Relaxed point defects in K2PdAs2 (Cmcm)

Each is one defect in a periodic cell, named by the atoms that it adds and removes. Nearby atoms may have rearranged, and its site needn't be the most stable one. Unless it was free, the lattice is the bulk crystal's, which may come from another functional.

One As vacancy (As19K20Pd10, charge -3), relaxed in r2SCAN+rVV10:
49
Lattice="3.2208 7.1477 -5.9535 3.2208 -7.1477 -5.9535 -12.883 0 -5.9535" pbc="T T T"
Pd -6.353 0.003 -17.801
Pd -6.419 0.045 -14.896
K -6.482 -2.938 -13.391
As -1.202 1.614 -13.428
As -5.25 1.723 -13.378
K -3.259 -1.112 -13.331
As -7.756 1.624 -13.349
Pd -6.427 0.04 -11.924
Pd -0.004 -0.016 -11.911
As -7.665 -1.584 -10.465
K -6.722 3.079 -10.462
K -6.544 -6.114 -10.426
K -9.676 -4.228 -10.449
K -3.249 -4.216 -10.411
As 1.182 -1.675 -10.422
As 5.538 -1.742 -10.396
As -5.205 -1.579 -10.421
As -1.312 -1.58 -10.433
K 3.374 1.003 -10.418
K -9.74 1.183 -10.419
K -3.294 1.322 -10.446
K 0.057 2.886 -10.435
As -4.438 5.49 -10.444
Pd -6.479 0.046 -8.962
Pd -0.004 -0.015 -8.942
Pd -3.204 7.118 -8.945
K 3.273 -1.237 -7.572
As -1.95 -5.593 -7.453
As 1.994 -5.508 -7.454
K -0.018 -2.961 -7.45
K -6.415 -2.936 -7.507
K -9.64 -1.284 -7.51
K -3.221 -1.12 -7.48
As -11.578 1.529 -7.453
As -1.202 1.65 -7.455
As -5.258 1.66 -7.454
As -7.719 1.585 -7.425
As 1.236 1.582 -7.437
K -3.218 4.218 -7.429
K 3.191 4.222 -7.422
K 0.111 5.934 -7.301
Pd -6.434 0 -5.964
Pd -0.033 0.011 -5.953
As -5.22 -1.653 -4.494
As -1.255 -1.627 -4.48
As 1.181 -1.625 -4.492
K -3.155 1.222 -4.416
K 0.129 3.017 -4.374
Pd -0.02 -0.027 -2.96

One As vacancy (As19K20Pd10, charge -2, atomic moments summing to 0.6 μB), relaxed in r2SCAN+rVV10:
49
Lattice="3.2208 7.1477 -5.9535 3.2208 -7.1477 -5.9535 -12.883 0 -5.9535" pbc="T T T"
Pd -6.39 -0.006 -17.777
Pd -6.417 0.039 -14.931
K -6.467 -2.91 -13.448
As -1.184 1.63 -13.412
As -5.251 1.715 -13.412
K -3.252 -1.093 -13.342
As -7.733 1.595 -13.344
Pd -6.39 0.02 -11.939
Pd -0.005 -0.02 -11.907
As -7.653 -1.578 -10.47
K -3.274 1.292 -10.452
K -6.654 3.038 -10.483
K -6.532 -6.038 -10.429
K -9.665 -4.216 -10.429
K -3.23 -4.221 -10.413
As 1.172 -1.668 -10.42
As 5.41 -1.701 -10.403
As -5.207 -1.598 -10.429
As -1.314 -1.578 -10.432
K 3.335 1.052 -10.397
K -9.735 1.176 -10.446
K 0.046 2.888 -10.409
As -4.469 5.534 -10.443
Pd -6.445 0.036 -8.969
Pd -0.015 -0.029 -8.932
Pd -3.216 7.125 -8.939
K 3.265 -1.23 -7.577
As 2.002 -5.562 -7.464
K -6.425 -2.93 -7.508
K -9.643 -1.201 -7.52
K -3.213 -1.162 -7.477
As -7.656 1.628 -7.451
As -5.229 1.63 -7.452
As -1.966 -5.587 -7.444
K 0.006 -2.966 -7.447
As -11.633 1.586 -7.414
As -1.204 1.629 -7.436
As 1.221 1.573 -7.433
K -3.227 4.219 -7.422
K 3.211 4.213 -7.385
K 0.08 5.917 -7.292
Pd -6.441 -0.002 -5.972
Pd -0.027 -0.01 -5.942
As -5.262 -1.659 -4.49
As 1.196 -1.642 -4.487
As -1.23 -1.633 -4.446
K -3.17 1.188 -4.429
K 0.095 2.997 -4.4
Pd 0.032 -0.042 -2.944

One interstitial K atom (As20K21Pd10, charge +1), relaxed in r2SCAN+rVV10:
51
Lattice="3.2208 7.1477 -5.9535 3.2208 -7.1477 -5.9535 -12.883 0 -5.9535" pbc="T T T"
Pd -6.391 0.041 -14.858
Pd -0.061 0.121 -14.744
As -7.566 1.724 -13.42
As -5.155 1.719 -13.409
K -6.506 -2.872 -13.322
K -3.197 -1.07 -13.241
As -1.191 1.781 -13.245
Pd 6.335 -0.053 -11.851
Pd -6.374 0.156 -11.873
Pd 0.035 0.143 -11.795
K -9.719 -4.194 -10.465
As -7.614 -1.459 -10.409
K 3.129 1.389 -10.352
As -8.801 5.244 -10.357
K -2.979 -4.115 -10.322
As 1.177 -1.522 -10.317
As -5.175 -1.407 -10.341
As -1.238 -1.425 -10.324
As 4.978 -1.397 -10.278
K -9.658 1.312 -10.344
K -3.21 1.367 -10.273
K -6.459 2.97 -10.285
K -0.026 3.044 -10.278
As -4.264 5.421 -10.186
K -6.227 -4.365 -9.831
Pd -6.469 0.077 -8.8
Pd 0.013 0.124 -8.825
K -9.676 -1.45 -7.733
As 2.061 -5.501 -7.37
As -2 -5.416 -7.362
K 0.038 -2.851 -7.407
K -3.171 -1.091 -7.356
K 3.155 4.25 -7.441
K 3.194 -1.018 -7.348
As -11.621 1.543 -7.343
As -7.703 1.638 -7.256
As -5.284 1.657 -7.276
As -1.197 1.736 -7.327
As 1.211 1.71 -7.313
K -3.225 4.289 -7.25
K -0.036 6.043 -7.315
K -6.38 -2.737 -7.096
Pd -0.014 0.077 -5.874
Pd -6.451 0.056 -5.759
K -9.81 0.129 -4.896
As 1.2 -1.581 -4.452
As -1.21 -1.572 -4.426
K -3.112 1.266 -4.357
K 0.026 3.007 -4.339
As -5.113 -1.416 -4.249
Pd 0.014 0.011 -2.917

One interstitial Pd atom (As20K20Pd11, charge -2), relaxed in r2SCAN+rVV10:
51
Lattice="3.2208 7.1477 -5.9535 3.2208 -7.1477 -5.9535 -12.883 0 -5.9535" pbc="T T T"
Pd -6.582 -0.055 -14.82
K -3.295 -1.054 -13.589
K -6.542 -3.105 -13.447
As -5.273 1.64 -13.376
As -7.691 1.617 -13.308
As -1.145 1.663 -13.339
Pd 0.078 -0.038 -11.953
Pd -6.416 -0.06 -11.91
K -9.641 -4.432 -10.499
K -2.991 -4.266 -10.519
As -7.572 -1.778 -10.485
As -5.159 -1.715 -10.472
As 1.166 -1.747 -10.481
As -1.263 -1.569 -10.491
K 3.115 1.269 -10.452
As -4.871 5.901 -10.533
K -9.602 1.006 -10.354
K -3.246 1.088 -10.428
K -6.444 3.02 -10.401
K -0.07 2.958 -10.374
As 4.825 -1.529 -10.264
As -8.711 5.391 -10.322
K -6.187 -5.035 -10.057
Pd 0.039 -0.076 -8.959
Pd -6.42 -0.147 -8.948
K -9.521 -1.86 -7.838
K -3.251 4.243 -7.696
As -5.186 1.54 -7.551
As -1.962 -5.561 -7.486
As 2.23 -5.534 -7.512
K 0.067 -3.02 -7.491
As -7.616 1.512 -7.486
K 0.02 6.042 -7.467
K -3.178 -1.235 -7.367
K 3.186 -1.24 -7.414
As 1.261 1.498 -7.438
As -1.158 1.556 -7.438
K 3.145 4.157 -7.385
As -11.424 1.13 -7.25
K -6.378 -2.91 -7.043
Pd 0.007 -0.124 -5.965
Pd -6.379 -0.025 -5.935
Pd 3.032 6.946 -5.905
Pd -10.242 -0.347 -5.413
As 1.262 -1.775 -4.517
As -1.213 -1.697 -4.474
K -3.049 1.27 -4.489
K 0.085 2.829 -4.474
As -4.917 -1.382 -4.403
Pd 0.111 -0.163 -2.972
Pd -6.535 0.024 -3.047

One interstitial Pd atom (As20K20Pd11, charge -4), relaxed in r2SCAN+rVV10:
51
Lattice="3.2208 7.1477 -5.9535 3.2208 -7.1477 -5.9535 -12.883 0 -5.9535" pbc="T T T"
Pd -6.4 0.091 -14.845
K -6.357 -2.991 -13.543
K -3.213 -0.95 -13.416
As -7.681 1.672 -13.315
As -5.264 1.724 -13.266
As -1.187 1.749 -13.317
Pd -6.456 0.007 -11.853
Pd 0.058 0.031 -11.94
Pd -9.617 7.096 -11.937
K -9.66 -4.368 -10.708
K -3.098 -4.242 -10.676
As -7.592 -1.771 -10.473
As 1.191 -1.67 -10.491
As -1.25 -1.553 -10.473
K 3.182 1.265 -10.501
As -4.926 5.926 -10.493
As -5.19 -1.621 -10.391
K -9.634 0.932 -10.362
As -8.2 5.805 -10.361
As 5.067 -1.448 -10.326
K -3.23 1.132 -10.315
K -0.078 2.972 -10.32
K -6.505 2.956 -10.139
K -6.335 -5.046 -9.933
Pd -3.363 -7.072 -8.976
Pd 0.022 -0.017 -8.944
Pd -6.542 -0.094 -8.834
K -9.638 -2.08 -7.87
As 1.932 -5.658 -7.589
K -3.306 4.191 -7.632
As -1.996 -5.49 -7.489
K 0.079 -3.005 -7.536
K 3.28 -1.206 -7.523
As -11.424 1.36 -7.509
As -4.967 1.376 -7.502
K -3.168 -1.357 -7.357
As 1.317 1.492 -7.405
As -1.174 1.591 -7.41
K -0.022 5.994 -7.411
As -8.095 1.235 -7.32
K 3.114 4.225 -7.27
K -6.429 -2.832 -7.006
Pd -0.024 -0.092 -5.962
Pd -9.972 0.026 -5.934
Pd -6.399 0.018 -5.911
As 1.249 -1.773 -4.555
As -1.211 -1.737 -4.481
K -3.125 1.189 -4.535
K 0.125 2.925 -4.386
As -5.027 -1.445 -4.328
Pd 0.079 -0.137 -3.013

One interstitial As atom (As21K20Pd10, charge +1), relaxed in r2SCAN+rVV10:
51
Lattice="3.2208 7.1477 -5.9535 3.2208 -7.1477 -5.9535 -12.883 0 -5.9535" pbc="T T T"
Pd -6.425 -0.363 -14.917
As -7.612 1.391 -13.506
As -5.217 1.386 -13.513
K -3.127 -1.305 -13.407
As -1.195 1.641 -13.357
K -6.429 -3.106 -12.893
Pd -6.405 -0.075 -11.892
Pd 0.069 0.038 -11.903
As -8.007 5.941 -10.665
As 4.756 -1.148 -10.637
K -9.658 1.024 -10.461
K -6.481 2.95 -10.455
K -9.635 -4.256 -10.386
K -3.069 -4.172 -10.379
As 1.178 -1.649 -10.435
As -1.238 -1.516 -10.438
K -3.218 1.182 -10.414
K 3.018 1.507 -10.448
K -0.087 2.967 -10.395
As -4.358 5.515 -10.437
K -6.166 -5.772 -10.335
As -7.623 -1.599 -10.308
As -5.201 -1.621 -10.306
As -9.7 4.384 -10.024
Pd -3.236 -7.119 -8.926
Pd 0.064 0.016 -8.931
Pd -6.378 0.058 -8.905
K -0.052 6.064 -7.57
As -2.005 -5.489 -7.466
As 2.036 -5.429 -7.534
K -0.037 -2.894 -7.491
K 3.17 -1.33 -7.481
K -9.543 -0.99 -7.518
As -11.664 1.671 -7.54
K -3.149 4.243 -7.465
K 3.293 4.211 -7.482
K -6.473 -2.952 -7.384
K -3.196 -1.187 -7.421
As -5.149 1.647 -7.419
As -1.145 1.62 -7.428
As 1.271 1.592 -7.411
As -7.55 1.719 -7.449
Pd 3.211 -7.058 -6.019
Pd -6.415 0.051 -5.953
Pd 0.034 -0.019 -5.941
As 1.209 -1.671 -4.455
As -1.203 -1.638 -4.471
As -5.164 -1.514 -4.475
K -3.138 1.254 -4.509
K 0.079 2.987 -4.527
Pd -0.003 -0.009 -2.989

One interstitial As atom (As21K20Pd10, charge +3), loosely relaxed in r2SCAN+rVV10:
51
Lattice="3.2208 7.1477 -5.9535 3.2208 -7.1477 -5.9535 -12.883 0 -5.9535" pbc="T T T"
As -6.342 -0.548 -16.818
As -7.574 -2.32 -15.671
Pd -6.431 -0.343 -14.43
As -1.202 1.631 -13.39
As -7.604 1.542 -13.287
As -5.198 1.461 -13.281
K -3.08 -1.337 -13.191
K -6.411 -3.116 -12.727
Pd 0.006 -0.048 -11.966
Pd -6.45 -0.038 -11.698
As 1.263 -1.73 -10.59
As -1.133 -1.726 -10.5
K 3.253 0.976 -10.47
K -9.591 1.27 -10.526
K 0.084 3.001 -10.531
K -3.07 1.076 -10.423
As -4.507 5.566 -10.397
K -9.754 -4.174 -10.279
K -3.237 -4.196 -10.32
K -6.13 2.805 -10.344
K -6.431 -6.047 -10.191
As -7.693 -1.602 -10.194
As -5.256 -1.614 -10.182
As -8.351 4.889 -9.689
Pd 0.148 -0.087 -9.109
Pd -3.225 7.14 -8.929
Pd -6.465 0.036 -8.79
As 2.065 -4.743 -8.193
As -11.69 2.096 -8.066
K -0.029 6.115 -7.752
As -1.107 1.551 -7.735
As 1.334 1.574 -7.699
K -3.154 4.152 -7.559
K -0.29 -2.847 -7.471
K 3.232 4.338 -7.521
As -2.009 -5.56 -7.447
K 3.101 -1.396 -7.36
K -3.302 -1.121 -7.412
K -9.806 -0.865 -7.436
As -7.647 1.712 -7.393
K -6.529 -2.973 -7.332
As -5.251 1.664 -7.34
Pd 2.816 -6.488 -6.698
Pd 0.089 0.011 -6.184
Pd -6.513 0.051 -5.896
K -0.013 3.034 -5.171
As -1.269 -1.419 -4.608
K -3.295 1.369 -4.621
As -5.306 -1.626 -4.5
As 1.141 -1.524 -4.504
Pd -0.083 0.373 -3.377

One interstitial As atom (As21K20Pd10, charge -1), relaxed in r2SCAN+rVV10:
51
Lattice="3.2208 7.1477 -5.9535 3.2208 -7.1477 -5.9535 -12.883 0 -5.9535" pbc="T T T"
Pd -6.477 -0.04 -14.924
K -6.463 -2.943 -13.461
K -3.227 -1.271 -13.462
As -5.211 1.521 -13.437
As -7.622 1.622 -13.42
As -1.214 1.572 -13.395
Pd -6.468 -0.043 -11.941
Pd 0.014 -0.036 -11.904
K -6.534 -5.855 -10.453
As -5.312 -1.724 -10.47
As -7.723 -1.625 -10.456
As 5.143 -1.588 -10.495
K -6.322 2.943 -10.454
As -8.526 5.459 -10.457
K -3.21 -4.262 -10.436
K -9.704 -4.235 -10.425
As -1.148 -1.703 -10.407
As 1.264 -1.637 -10.413
K -3.226 0.793 -10.439
K -9.609 1.225 -10.437
K 3.173 1.237 -10.43
K -0.152 2.938 -10.415
As -3.267 3.86 -10.425
As -4.73 5.851 -10.423
Pd -6.456 -0.037 -8.967
Pd 0.024 -0.039 -8.929
K -6.456 -2.965 -7.574
K 3.223 -1.183 -7.457
As -11.662 1.614 -7.468
As -5.199 1.574 -7.491
As -7.609 1.655 -7.505
K 3.204 4.195 -7.463
K 0.002 5.993 -7.477
As -2.028 -5.501 -7.401
As 2.024 -5.516 -7.45
K 0.015 -2.944 -7.426
K -3.217 -1.253 -7.416
K -9.664 -1.172 -7.44
As -1.211 1.548 -7.433
As 1.202 1.599 -7.442
K -3.196 4.195 -7.331
Pd -12.865 -0.005 -5.981
Pd -6.454 -0.005 -5.963
Pd 0.023 -0.038 -5.947
As -1.162 -1.68 -4.467
As -4.936 -1.337 -4.511
K -3.131 1.278 -4.476
K 0.052 2.911 -4.483
As 1.273 -1.606 -4.436
Pd -6.404 0 -3.014
Pd -0.015 -0.01 -2.985

One interstitial As atom (As21K20Pd10, charge -3), relaxed in r2SCAN+rVV10:
51
Lattice="3.2208 7.1477 -5.9535 3.2208 -7.1477 -5.9535 -12.883 0 -5.9535" pbc="T T T"
Pd -6.646 -0.001 -14.85
K -3.237 -0.986 -13.654
K -6.5 -3.064 -13.538
As -1.148 1.626 -13.393
As -5.308 1.67 -13.406
As -7.731 1.682 -13.299
Pd -6.425 -0.029 -11.926
Pd 0.127 0.01 -11.925
Pd 6.175 -0.14 -11.824
K -9.753 -4.354 -10.564
K -3.026 -4.226 -10.52
As -7.587 -1.746 -10.502
As -5.138 -1.694 -10.534
As -1.242 -1.556 -10.524
K -3.238 1.127 -10.468
As 1.325 -1.601 -10.426
K 3.099 1.452 -10.382
K -0.069 2.905 -10.379
K -6.438 3.052 -10.399
As 4.649 -1.398 -10.27
K -9.639 0.997 -10.267
As -8.565 5.552 -10.325
As -4.351 5.639 -10.348
K -6.338 -5.043 -10.152
Pd -6.384 -0.15 -8.959
Pd 0.033 -0.043 -8.953
K -9.71 -2.038 -8.053
As -5.126 1.557 -7.564
K -3.168 4.264 -7.555
As 1.989 -5.559 -7.493
K 0.061 -2.902 -7.501
K -3.15 -1.23 -7.466
As -1.21 1.608 -7.464
As -1.953 -5.38 -7.405
K 3.185 -1.152 -7.368
As -7.548 1.449 -7.424
As 1.205 1.516 -7.376
K -0.036 6.09 -7.377
As -11.683 1.331 -7.336
K 3.044 4.213 -7.282
K -6.374 -2.896 -7.175
Pd -6.18 -0.063 -5.909
Pd -0.148 -0.085 -5.945
As -9.703 -0.693 -5.342
As 1.149 -1.708 -4.531
As -1.447 -1.608 -4.459
K -3.086 1.439 -4.512
As -4.679 -1.363 -4.383
K 0.067 2.863 -4.408
Pd -0.073 -0.158 -2.958
Pd -6.245 0.071 -2.991

K in place of one Pd atom (As20K21Pd9, charge +1), relaxed in r2SCAN+rVV10:
50
Lattice="3.2208 7.1477 -5.9535 3.2208 -7.1477 -5.9535 -12.883 0 -5.9535" pbc="T T T"
Pd -6.479 -0.341 -14.862
As -8.58 -4.831 -13.769
As -5.26 1.469 -13.601
As -7.672 1.402 -13.528
K -3.165 -1.276 -13.362
As -1.211 1.643 -13.413
K -6.206 -2.994 -13.043
Pd -6.384 -0.021 -11.916
Pd -0.036 0.018 -11.936
As -1.231 -1.631 -10.484
As 1.167 -1.615 -10.475
K -3.149 1.168 -10.455
K -6.215 2.789 -10.482
K -3.197 -4.204 -10.375
K -9.726 -4.048 -10.409
As -7.616 -1.544 -10.371
K 3.089 1.075 -10.35
K -9.61 1.411 -10.446
K 0.049 2.977 -10.428
As -4.417 5.514 -10.424
K -6.299 -6.024 -10.294
As -5.191 -1.569 -10.331
As -8.365 5.026 -10.113
Pd -0.037 -0.024 -8.988
Pd -6.398 0.029 -8.878
As 1.936 -5.013 -7.754
K -0.141 6.024 -7.571
K -9.529 -1.069 -7.513
As 1.181 1.548 -7.493
As -1.243 1.575 -7.534
K 3.291 4.053 -7.457
K -3.241 4.208 -7.49
As -2.018 -5.511 -7.441
K -6.487 -2.973 -7.438
K -0.224 -2.785 -7.381
K 3.177 -1.412 -7.42
K -3.287 -1.162 -7.408
As -7.604 1.617 -7.39
As -5.205 1.635 -7.38
Pd -6.4 -0.015 -5.93
Pd -0.054 0.025 -5.949
K -0.226 2.998 -4.821
As -5.225 -1.64 -4.454
K -3.272 1.283 -4.502
As -1.179 -1.463 -4.263
As 1.234 -1.4 -4.337
As 2.153 4.83 -4.092
Pd -6.438 0.001 -2.979
Pd 0.044 0.348 -3.005
K -0.005 0 -0.003

K in place of one Pd atom (As20K21Pd9, charge -1), loosely relaxed in r2SCAN+rVV10:
50
Lattice="3.2208 7.1477 -5.9535 3.2208 -7.1477 -5.9535 -12.883 0 -5.9535" pbc="T T T"
Pd -6.355 -0.138 -14.868
Pd -0.015 0.001 -14.882
As -7.629 1.515 -13.49
As -5.2 1.571 -13.464
K -3.243 -1.302 -13.393
As -1.268 1.635 -13.425
K -6.38 -2.989 -13.204
Pd -6.417 0.007 -11.898
Pd -0.084 0.003 -11.931
K -9.697 -4.113 -10.467
As -1.278 -1.65 -10.465
As 1.13 -1.639 -10.495
K -3.188 1.169 -10.454
K -6.286 2.861 -10.456
K -6.416 -6.087 -10.372
K -3.264 -4.223 -10.378
As -5.246 -1.599 -10.362
As -7.672 -1.522 -10.377
K 3.168 1.032 -10.373
K -9.65 1.445 -10.437
K 0.028 2.931 -10.419
As -4.402 5.52 -10.433
As 5.222 -1.955 -10.063
As -8.418 5.091 -10.144
Pd -0.042 -0.043 -8.979
Pd -6.421 0.036 -8.885
As -11.658 1.941 -7.808
As 1.983 -5.05 -7.729
K -9.637 -1.038 -7.483
As 1.214 1.519 -7.496
As -1.213 1.6 -7.505
K -3.208 4.22 -7.487
K -0.062 6.101 -7.508
As -2.066 -5.517 -7.427
K -6.491 -2.927 -7.443
K -0.184 -2.858 -7.396
K 3.187 -1.472 -7.449
K -3.271 -1.163 -7.403
As -7.595 1.634 -7.373
As -5.187 1.644 -7.398
K 3.231 4.124 -7.385
K 3.193 -7.139 -5.956
Pd -0.041 -0.005 -5.967
Pd -6.384 -0.002 -5.929
K -0.068 2.996 -4.674
K -3.222 1.333 -4.467
As -5.2 -1.631 -4.435
As -1.282 -1.549 -4.402
As 1.148 -1.519 -4.365
Pd -0.115 0.15 -2.996

K in place of one As atom (As19K21Pd10, charge -2), loosely relaxed in r2SCAN+rVV10:
50
Lattice="3.2208 7.1477 -5.9535 3.2208 -7.1477 -5.9535 -12.883 0 -5.9535" pbc="T T T"
Pd -6.447 0.014 -14.906
Pd -0.041 0.003 -14.89
K -6.639 -2.96 -13.422
As -5.172 1.537 -13.434
As -1.204 1.666 -13.407
K -3.173 -1.142 -13.224
As -7.652 1.844 -13.218
Pd -6.454 -0.054 -11.968
Pd 0.013 0.006 -11.908
Pd 6.322 0.045 -11.848
K -6.437 -5.712 -10.452
As -7.71 -1.619 -10.463
K -9.731 1.221 -10.493
K -5.982 2.623 -10.462
K -7.858 5.099 -10.534
K -9.751 -4.256 -10.417
K -3.17 -4.225 -10.419
As -5.277 -1.698 -10.447
As -1.263 -1.629 -10.441
As 1.213 -1.641 -10.432
As 5.133 -1.594 -10.381
K -3.085 1.103 -10.419
K 3.268 1.178 -10.401
K 0.004 2.937 -10.416
As -4.59 5.598 -10.416
Pd 0.003 -0.018 -8.956
Pd -6.44 -0.053 -8.949
K -9.603 -1.149 -7.692
K 3.24 -1.098 -7.555
As -1.983 -5.562 -7.461
As 1.964 -5.452 -7.533
K -6.504 -2.961 -7.457
K 0 -2.938 -7.47
K -3.223 -1.256 -7.465
As -1.249 1.618 -7.478
As 1.18 1.607 -7.458
As -7.605 1.696 -7.537
K 3.059 4.237 -7.493
As -11.644 1.478 -7.416
As -5.17 1.535 -7.434
K -3.218 4.216 -7.427
K 0.048 5.993 -7.307
Pd -6.523 0.015 -5.97
Pd -0.053 0.009 -5.975
As -5.366 -1.658 -4.49
As -1.285 -1.617 -4.51
As 1.143 -1.625 -4.504
K -3.179 1.192 -4.439
K 0.054 2.977 -4.416
Pd -0.048 -0.033 -2.976

K in place of one As atom (As19K21Pd10, charge -4), relaxed in r2SCAN+rVV10:
50
Lattice="3.2208 7.1477 -5.9535 3.2208 -7.1477 -5.9535 -12.883 0 -5.9535" pbc="T T T"
Pd -6.616 0.04 -14.867
K -6.643 -2.957 -13.38
As -5.19 1.437 -13.399
As -1.209 1.615 -13.426
K -3.119 -1.201 -13.295
As -7.681 1.863 -13.149
Pd -6.507 -0.08 -11.907
Pd 0.034 -0.056 -11.946
Pd 6.186 0.063 -11.845
As -1.235 -1.7 -10.472
As 1.262 -1.69 -10.471
K -3.082 0.996 -10.451
K -9.676 1.187 -10.458
K -5.912 2.692 -10.457
K -7.968 5.111 -10.499
K -6.528 -5.657 -10.389
K -3.205 -4.272 -10.423
K -9.806 -4.228 -10.356
As -7.709 -1.689 -10.376
As -5.247 -1.692 -10.414
As 5.022 -1.576 -10.371
K 3.2 1.193 -10.405
K -0.012 2.959 -10.437
As -4.816 5.809 -10.431
Pd 0.035 -0.07 -8.984
Pd -6.433 -0.068 -8.912
K -3.168 4.227 -7.66
K -9.577 -1.024 -7.576
As -1.997 -5.533 -7.458
As 1.939 -5.368 -7.528
K 3.223 -1.118 -7.485
As -1.253 1.556 -7.516
As 1.185 1.591 -7.478
As -7.564 1.764 -7.54
K 3.052 4.249 -7.526
K -0.036 -2.899 -7.407
K -3.232 -1.254 -7.422
As -11.694 1.51 -7.367
As -5.148 1.54 -7.441
K 0.023 6.07 -7.409
K -6.51 -2.977 -7.254
Pd -0.06 -0.005 -5.961
Pd -6.423 -0.047 -5.943
As -1.365 -1.536 -4.486
As -4.9 -1.404 -4.502
K -3.142 1.421 -4.48
As 1.217 -1.553 -4.442
K 0.086 2.945 -4.427
Pd -6.409 -0.042 -3.03
Pd -0.107 -0.014 -2.946

K in place of one As atom (As19K21Pd10, charge +1, atomic moments summing to 0.5 μB), relaxed in r2SCAN+rVV10:
50
Lattice="3.2208 7.1477 -5.9535 3.2208 -7.1477 -5.9535 -12.883 0 -5.9535" pbc="T T T"
Pd -6.681 0.043 -14.954
As -5.201 1.54 -13.56
K -6.647 -2.929 -13.412
As -1.2 1.7 -13.356
K -3.096 -1.133 -13.174
As -7.608 1.694 -13.239
Pd -6.325 -0.066 -11.991
Pd -0.001 0.015 -11.891
Pd 6.193 0.03 -11.782
As -7.675 -1.569 -10.493
K -9.71 1.184 -10.491
K -5.86 2.653 -10.51
As -4.668 5.725 -10.45
K -6.331 -5.526 -10.441
K -9.701 -4.187 -10.406
K -3.115 -4.222 -10.425
As -5.266 -1.72 -10.439
As -1.206 -1.642 -10.402
As 1.207 -1.609 -10.429
As 5.019 -1.559 -10.401
K 3.15 1.271 -10.394
K -0.054 2.977 -10.376
K -7.863 5.161 -10.366
K -3.046 1.039 -10.345
Pd -6.407 -0.015 -8.983
Pd -3.314 -7.102 -8.929
Pd 0.003 -0.014 -8.921
K -9.54 -1.002 -7.682
As -7.531 1.811 -7.61
As 1.987 -5.578 -7.514
K -6.512 -2.917 -7.451
K 3.156 -1.126 -7.497
As -5.139 1.517 -7.457
K 3.099 4.211 -7.481
As -2.018 -5.552 -7.436
K 0.013 -2.947 -7.444
K -3.214 -1.317 -7.431
As -1.235 1.592 -7.423
As 1.174 1.605 -7.433
K -3.225 4.216 -7.437
K -0.064 5.949 -7.386
As -11.727 1.56 -7.302
Pd -6.56 0.079 -6.008
Pd -0.019 -0.012 -5.933
As 1.171 -1.659 -4.47
As -5.473 -1.609 -4.51
K -3.239 1.138 -4.472
K -0.019 2.924 -4.455
As -1.242 -1.592 -4.437
Pd 0.067 -0.046 -2.923

K in place of one As atom (As19K21Pd10, charge -1, atomic moments summing to 0.6 μB), loosely relaxed in r2SCAN+rVV10:
50
Lattice="3.2208 7.1477 -5.9535 3.2208 -7.1477 -5.9535 -12.883 0 -5.9535" pbc="T T T"
Pd -6.254 -0.075 -14.95
K -6.632 -2.94 -13.428
As -5.172 1.53 -13.443
As -1.18 1.697 -13.393
K -3.197 -1.095 -13.262
As -7.603 1.956 -13.154
Pd -6.488 -0.039 -11.985
Pd -0.007 0.004 -11.903
Pd 6.342 0.028 -11.823
K -7.872 4.876 -10.575
As -5.323 -1.705 -10.477
As -7.737 -1.595 -10.451
K -9.733 1.198 -10.485
K -5.839 2.637 -10.463
K -6.47 -5.685 -10.444
K -9.761 -4.274 -10.372
K -3.186 -4.238 -10.44
As -1.277 -1.637 -10.438
As 1.161 -1.65 -10.434
As 5.137 -1.588 -10.37
K -3.095 1.032 -10.432
K 3.282 1.162 -10.362
K -0.011 2.943 -10.41
As -4.645 5.687 -10.418
Pd -6.422 -0.034 -8.964
Pd -3.267 -7.125 -8.927
Pd -0.024 -0.025 -8.948
K -9.628 -1.059 -7.661
As -7.544 1.764 -7.57
As 1.988 -5.516 -7.531
K -6.54 -2.944 -7.476
K 0.032 -2.946 -7.462
K -3.222 -1.296 -7.47
K 3.274 -1.03 -7.549
As -1.239 1.629 -7.465
As 1.173 1.591 -7.472
K 3.034 4.25 -7.481
As -1.989 -5.562 -7.435
As -11.668 1.515 -7.403
As -5.14 1.502 -7.434
K -3.241 4.22 -7.436
K 0.027 5.968 -7.297
Pd -6.541 0.034 -5.989
Pd -0.051 0.001 -5.978
As -5.442 -1.658 -4.501
As -1.288 -1.606 -4.508
As 1.132 -1.646 -4.511
K -3.197 1.167 -4.44
K 0.045 2.965 -4.432
Pd -0.009 -0.041 -2.98

K in place of one As atom (As19K21Pd10, charge -3, atomic moments summing to 0.6 μB), loosely relaxed in r2SCAN+rVV10:
50
Lattice="3.2208 7.1477 -5.9535 3.2208 -7.1477 -5.9535 -12.883 0 -5.9535" pbc="T T T"
Pd -6.573 0.024 -14.897
K -6.623 -2.938 -13.397
As -5.221 1.513 -13.431
As -1.205 1.607 -13.415
K -3.145 -1.165 -13.31
As -7.681 1.818 -13.148
Pd -6.473 -0.074 -11.926
Pd 0.023 -0.062 -11.946
Pd 6.184 0.082 -11.795
As -1.234 -1.702 -10.474
As 1.232 -1.694 -10.47
K -9.67 1.174 -10.451
K -5.879 2.69 -10.454
K -7.982 5.046 -10.52
K -6.525 -5.643 -10.402
K -3.208 -4.279 -10.432
As -7.694 -1.667 -10.401
As -5.245 -1.691 -10.421
As 4.995 -1.562 -10.377
K -3.071 0.993 -10.431
K 3.181 1.204 -10.391
K -0.019 2.966 -10.432
As -4.831 5.822 -10.437
K -9.789 -4.204 -10.334
Pd 0.017 -0.078 -8.976
Pd -6.431 -0.06 -8.922
K -3.191 4.226 -7.669
K -9.564 -1.003 -7.578
As -7.556 1.768 -7.552
As 1.944 -5.436 -7.522
K 3.218 -1.124 -7.495
As -1.237 1.565 -7.5
As 1.184 1.57 -7.479
K 3.041 4.239 -7.523
As -2.01 -5.54 -7.447
K -0.023 -2.908 -7.396
K -3.223 -1.244 -7.403
As -5.148 1.53 -7.44
K -0.004 6.048 -7.421
K -6.485 -2.955 -7.252
As -11.721 1.556 -7.334
Pd -0.059 -0.017 -5.951
Pd -6.428 -0.045 -5.946
As -1.342 -1.542 -4.463
As -4.919 -1.409 -4.498
K -3.154 1.406 -4.489
As 1.234 -1.557 -4.44
K 0.076 2.938 -4.444
Pd -6.421 -0.04 -3.033
Pd -0.06 -0.017 -2.934
